Relaxed structures from a DFT study of the aqueous equilibrium [CeF3(H2O)5]⁺ + F⁻ ⇌ [CeF4(H2O)4] + H2O

They can include metastable forms and fragments. Learned potentials proposed many of the starting structures.

A dissolved species (1 Ce, 4 F, 4 H and 2 O atoms, singlet), relaxed in B3LYP-D4 in a continuum of water:
11
pbc="F F F"
Ce 0.907 -0.475 0.047
F 1.452 -2.347 -0.775
F 1.347 0.573 -1.739
F 0.124 -1.345 1.81
F 2.752 0.003 0.966
O -0.115 1.684 0.856
O -1.404 -0.88 -0.905
H -0.381 2.321 0.171
H -0.876 1.611 1.455
H -2.137 -0.867 -0.267
H -1.669 -0.277 -1.619

A dissolved species (1 Ce, 4 F, 8 H and 4 O atoms, singlet), relaxed in B3LYP-D4 in a continuum of water:
17
pbc="F F F"
Ce 0.122 0.093 -0.009
F -1.773 0.211 -0.991
F 1.002 1.328 -1.512
F -0.116 -1.948 0.586
F 1.266 0.849 1.627
O 0.468 -1.402 -2.151
O -1.535 -0.033 2.013
O 2.555 -0.845 -0.246
O -0.817 2.471 0.529
H -0.784 2.727 1.465
H 2.859 -1.332 0.535
H 0.339 -0.93 -2.988
H -2.098 -0.823 1.972
H 2.538 -1.498 -0.965
H -2.151 0.716 2.061
H -1.746 2.582 0.27
H -0.128 -2.167 -2.195

A dissolved species (1 Ce, 4 F, 6 H and 3 O atoms, singlet), relaxed in B3LYP-D4 in a continuum of water:
14
pbc="F F F"
Ce -0.17 -0.444 -1.126
F -1.716 0.899 -1.693
F 1.791 -0.04 -1.841
F -0.668 -2.407 -0.479
F -0.479 -1.26 -3.07
O 0.465 1.851 -0.147
O -1.653 -0.204 0.971
O 1.438 -0.987 0.827
H -0.22 2.285 0.385
H 1.262 1.858 0.406
H -1.736 0.699 1.319
H -1.368 -0.743 1.727
H 0.992 -1.223 1.657
H 2.063 -0.284 1.064

A dissolved species (1 Ce, 4 F, 2 H and 1 O atoms, singlet), relaxed in B3LYP-D4 in a continuum of water:
8
pbc="F F F"
Ce -0.108 0.836 -0.13
F 0.21 0.171 -2.095
F 1.597 1.271 1.015
F -1.954 0.625 0.853
F -0.519 2.791 -0.783
O 0.207 -1.56 0.572
H -0.483 -2.176 0.273
H 1.05 -1.957 0.294

A dissolved species (1 Ce, 4 F, 6 H and 3 O atoms, singlet), relaxed in B3LYP-D4 in a continuum of water:
14
pbc="F F F"
Ce -0.139 -0.421 0.82
F -1.402 -0.351 2.535
F 1.552 0.516 1.696
F -1.754 -1.108 -0.374
F 0.455 -2.314 1.605
O 0.482 1.141 -1.195
O 1.326 -1.629 -0.911
O -1.259 1.88 0.842
H 1.283 -2.598 -0.871
H 0.193 0.789 -2.053
H -1.175 2.303 -0.028
H 1.202 -1.397 -1.845
H -2.203 1.91 1.066
H 1.439 1.279 -1.289

A dissolved species (1 Ce, 4 F, 4 H and 2 O atoms, singlet), relaxed in B3LYP-D4 in a continuum of water:
11
pbc="F F F"
Ce -0.712 -0.252 -0.713
F -1.449 -2.085 -1.471
F -2.002 1.048 -1.774
F -1.986 -0.284 0.98
F 0.941 -0.239 -2.038
O 0.878 -1.421 0.859
O 0.335 1.834 0.275
H 0.841 -1.148 1.791
H 1.305 1.845 0.315
H 0.033 2.089 1.162
H 1.817 -1.386 0.614

A dissolved species (1 Ce, 4 F, 8 H and 4 O atoms, singlet), relaxed in B3LYP-D4 in a continuum of water:
17
pbc="F F F"
Ce -0.03 0.679 0.261
F -0.286 1.676 2.124
F 1.635 1.984 -0.117
F -1.053 2.07 -1.003
F -0.297 -1.323 0.989
O 1.504 -0.52 -1.428
O -2.58 0.546 0.906
O 2.066 -0.086 1.668
O -1.435 -0.638 -1.533
H 1.289 -1.455 -1.574
H 2.44 -0.51 -1.17
H -2.732 0.11 1.759
H -2.999 -0.033 0.248
H 2.89 0.31 1.343
H 2.209 -1.045 1.633
H -1.154 -1.551 -1.701
H -1.465 -0.214 -2.405

A dissolved species (1 Ce, 4 F, 2 H and 1 O atoms, singlet), relaxed in B3LYP-D4 in a continuum of water:
8
pbc="F F F"
Ce 0.839 0.01 -0.167
F 0.86 -0.45 1.881
F 2.928 0.164 -0.318
F 0.636 -1.629 -1.46
F 0.526 1.993 -0.785
O -1.674 0.013 -0.011
H -2.064 -0.816 0.314
H -2.051 0.715 0.546

A dissolved species with 12 outer waters (1 Ce, 4 F, 32 H and 16 O atoms, singlet), relaxed in B3LYP-D4 in a continuum of water:
53
pbc="F F F"
Ce 3.372 -0.569 1.202
F 2.534 0.937 -0.17
F 4.72 -1.033 -0.379
F 3.703 -2.367 2.281
F 5.154 0.201 2.087
O -0.482 -1.866 0.218
O 1.073 -0.922 2.291
O 2.141 -2.085 -0.373
O 2.779 1.338 2.803
H 1.826 1.605 2.832
H 1.167 -2.106 -0.177
H -0.523 -0.933 -0.105
H 0.468 -1.439 1.716
H 2.205 -1.675 -1.273
H 0.613 -0.053 2.441
H 3.296 2.146 2.668
H -1.028 -2.411 -0.402
O -3.521 0.106 -3.051
H -3.9 -0.161 -2.2
H -3.019 -0.683 -3.366
O 0.175 -0.065 -4.207
H 0.395 0.22 -5.107
H -0.324 0.688 -3.798
O -1.828 -1.909 -3.918
H -1.052 -1.321 -4.104
H -2.008 -2.383 -4.744
O -1.954 3.934 -1.171
H -2.835 4.277 -1.385
H -1.785 3.223 -1.835
O -1.3 1.73 -2.755
H -2.141 1.216 -2.83
H -0.865 1.366 -1.941
O -1.875 -3.366 -1.582
H -2.816 -3.453 -1.367
H -1.854 -2.87 -2.436
O 2.399 -0.537 -2.611
H 2.449 0.205 -1.981
H 1.608 -0.357 -3.17
O -0.209 0.759 -0.472
H -0.69 1.317 0.179
H 0.748 0.906 -0.32
O 0.113 1.518 2.928
H -0.568 1.935 2.359
H -0.271 1.37 3.827
O -1.773 2.445 1.108
H -2.64 2.037 1.253
H -1.894 3.058 0.337
O -0.597 0.783 5.458
H -0.111 -0.076 5.383
H -1.525 0.538 5.591
O 0.933 -1.473 5.025
H 1.007 -1.417 4.045
H 0.509 -2.327 5.199

A dissolved species with 12 outer waters (1 Ce, 4 F, 32 H and 16 O atoms, singlet), relaxed in B3LYP-D4 in a continuum of water:
53
pbc="F F F"
Ce 1.045 -0.35 1.412
F -0.438 -0.157 -0.283
F 2.615 0.807 0.497
F 0.486 -2.35 1.814
F 1.51 0.49 3.355
O 1.953 -1.768 -0.537
O -1.188 -0.27 2.565
O 3.137 -1.465 2.373
O 0.27 2.138 1.27
H 0.764 2.654 1.953
H 3.601 -2.09 1.759
H 2.273 -1.167 -1.252
H -1.797 -1.022 2.337
H 3.808 -0.831 2.671
H -1.702 0.551 2.4
H -0.687 2.243 1.494
H 1.311 -2.397 -0.966
O -1.382 2.719 -2.703
H -0.681 3.12 -2.136
H -0.961 1.881 -2.994
O 4.053 -3.182 0.491
H 3.349 -2.744 -0.045
H 4.888 -2.946 0.058
O 0.045 0.301 -2.92
H -0.172 0.047 -1.996
H -0.195 -0.466 -3.461
O -3.988 -0.864 -2.041
H -3.614 -0.029 -1.666
H -3.886 -0.777 -3.001
O -2.028 -2.304 -0.735
H -2.753 -1.923 -1.288
H -1.448 -1.533 -0.553
O 1.72 3.178 3.355
H 2.609 3.479 3.114
H 1.816 2.22 3.547
O -2.814 -2.339 1.894
H -3.753 -2.107 1.957
H -2.627 -2.405 0.925
O -2.729 1.263 -0.788
H -2.373 1.889 -1.468
H -1.94 0.725 -0.561
O -2.405 2.089 1.776
H -2.954 2.788 2.16
H -2.72 1.938 0.851
O 0.687 3.568 -1.059
H 1.499 3.225 -1.461
H 0.565 3.033 -0.239
O 0.237 -3.534 -1.654
H -0.663 -3.183 -1.447
H 0.291 -3.55 -2.621
O 2.758 0.275 -2.222
H 2.763 0.738 -1.361
H 1.846 0.394 -2.57

A dissolved species with 12 outer waters (1 Ce, 4 F, 28 H and 14 O atoms, singlet), relaxed in B3LYP-D4 in a continuum of water:
47
pbc="F F F"
Ce 3.915 -1.216 0.619
F 4.793 -2.862 -0.382
F 4.726 0.232 -0.747
F 2.849 -2.384 2.079
F 5.5 -0.914 1.994
O 2.74 0.763 1.536
O 1.89 -1.392 -0.764
H 2.516 1.361 0.789
H 1.894 0.44 1.941
H 1.059 -1.556 -0.27
H 1.657 -0.616 -1.352
O 0.655 3.464 0.611
H 0.829 3.365 1.559
H 1.485 3.178 0.176
O -3.913 -0.241 -2.25
H -3.834 0.422 -2.953
H -3.841 0.27 -1.409
O -3.014 -1.063 1.813
H -2.601 -0.919 2.705
H -3.661 -1.776 1.923
O -1.705 -1.925 -2.253
H -2.502 -1.342 -2.272
H -1.282 -1.718 -1.392
O -0.929 1.497 -0.517
H -0.464 2.21 -0.021
H -1.884 1.544 -0.287
O -0.705 -1.101 0.3
H -0.731 -0.149 0.026
H -1.554 -1.239 0.781
O -0.045 -0.966 -4.189
H -0.687 -1.345 -3.531
H -0.593 -0.551 -4.871
O -1.62 -0.679 4.114
H -1.739 0.19 4.528
H -0.725 -0.646 3.695
O -3.562 1.049 0.167
H -3.453 0.332 0.84
H -4.231 1.655 0.521
O 2.767 2.255 -0.863
H 3.625 1.788 -0.884
H 2.209 1.746 -1.492
O 1.02 0.647 -2.274
H 0.219 0.924 -1.774
H 0.682 0.165 -3.07
O 0.697 -0.655 2.624
H 1.34 -1.388 2.696
H 0.211 -0.852 1.784

A dissolved species with 12 outer waters (1 Ce, 4 F, 28 H and 14 O atoms, singlet), relaxed in B3LYP-D4 in a continuum of water:
47
pbc="F F F"
Ce 0.857 -1.448 -1.236
F 1.317 -3.184 -2.349
F 1.7 -0.288 -2.829
F -0.119 -2.638 0.261
F 2.581 -1.444 0.047
O 0.141 0.699 -0.273
O -1.412 -1.415 -2.105
H -0.19 1.357 -0.947
H -0.567 0.607 0.428
H -2.094 -1.311 -1.377
H -1.572 -0.673 -2.762
O -1.954 -3.891 -3.342
H -1.784 -3.023 -2.915
H -2.902 -3.884 -3.536
O -0.253 0.024 6.126
H -0.168 -0.241 5.179
H -0.94 0.707 6.129
O -0.3 -3.395 2.851
H -1.191 -3.735 3.025
H -0.279 -3.213 1.886
O -0.516 2.442 -2.196
H 0.411 2.586 -2.54
H -0.87 3.315 -1.971
O 2.026 2.201 1.099
H 1.551 2.898 1.576
H 1.332 1.71 0.596
O -3.119 -1.196 -0.078
H -3.938 -0.719 -0.279
H -2.657 -0.648 0.601
O 2.009 2.436 -3.073
H 2.018 1.457 -3.045
H 2.604 2.715 -2.335
O -1.722 0.598 -3.805
H -2.644 0.828 -3.997
H -1.366 1.355 -3.278
O 3.617 3.149 -0.947
H 3.074 2.871 -0.169
H 3.715 4.109 -0.857
O -1.637 0.333 1.671
H -1.062 -0.049 2.395
H -2.044 1.131 2.041
O 0.015 -0.735 3.488
H -0.105 -1.707 3.356
H 0.928 -0.539 3.15
O 2.507 -0.173 2.501
H 2.589 -0.72 1.693
H 2.412 0.737 2.142
